Relaxed point defects in Ca3S2As2AlLi (P21/c)

Each is one defect in a periodic cell, named by the atoms that it adds and removes. Nearby atoms may have rearranged, and its site needn't be the most stable one. Unless it was free, the lattice is the bulk crystal's, which may come from another functional.

One S vacancy (Al8As16Ca24Li8S15), relaxed in r2SCAN+rVV10:
71
Lattice="1.2307 8.231 -6.9815 1.2307 -8.231 -6.9815 -16.1003 0 13.9605" pbc="T T T"
S 0.164 1.046 -10.174
Ca 1.534 -1.032 -8.719
Ca -1.848 1.045 -8.155
S -0.459 -5.161 -6.688
S -0.451 -1.006 -6.67
S -0.453 3.069 -6.689
As -4.08 0.976 -6.188
As -4.014 -3.041 -6.043
Ca 0.914 -3.085 -5.229
Ca 0.914 5.143 -5.229
Ca -2.466 -5.162 -4.665
Ca -2.467 3.07 -4.667
Ca -2.436 -1.01 -4.601
Al -5.251 -3.027 -3.91
Li -5.241 0.966 -3.935
S -1.075 -3.104 -3.177
S -1.069 1.046 -3.201
S -1.071 5.131 -3.175
Al -7.157 3.024 -3.073
Li -7.171 -0.965 -3.05
As -4.693 -5.092 -2.694
As -4.692 3.138 -2.696
As -4.632 -1.073 -2.553
As -4.632 7.155 -2.554
Ca -9.975 1.013 -2.385
Ca 0.298 -1.027 -1.735
Ca -3.082 1.046 -1.174
Ca -3.052 -3.102 -1.107
Ca -3.05 5.128 -1.108
As -8.392 3.04 -0.939
As -8.332 -0.975 -0.797
Li -5.856 -5.083 -0.441
Al -5.868 -1.087 -0.418
Li -5.853 3.149 -0.441
Al -5.869 7.142 -0.42
S -11.948 1.011 -0.314
S -1.692 -1.01 0.313
Al -7.781 -7.146 0.414
Li -7.787 -3.149 0.438
Al -7.772 1.088 0.42
Li -7.784 5.081 0.438
As -5.307 0.977 0.798
As -5.248 -3.041 0.937
Ca -10.588 -5.119 1.11
Ca -10.589 3.101 1.105
Ca -10.558 -1.044 1.171
Ca -13.935 1.03 1.736
Ca -3.666 -1.012 2.384
As -9.017 -7.157 2.547
As -9.011 1.073 2.555
As -8.95 -3.142 2.692
As -8.947 5.092 2.693
Al -6.484 -3.029 3.071
Li -6.47 0.966 3.052
S -12.563 -5.125 3.178
S -12.565 -1.046 3.192
S -12.563 3.106 3.174
Li -8.402 -0.97 3.931
Al -8.388 3.028 3.909
Ca -11.204 1.009 4.593
Ca -11.175 -3.068 4.666
Ca -11.175 5.16 4.664
Ca -14.55 -5.144 5.227
Ca -14.554 3.1 5.218
As -9.631 3.039 6.04
As -9.568 -0.978 6.182
S -13.181 -3.074 6.687
S -13.18 5.164 6.685
Ca -11.778 -1.066 8.164
Ca -15.164 1.03 8.721
S -13.797 -1.046 10.178
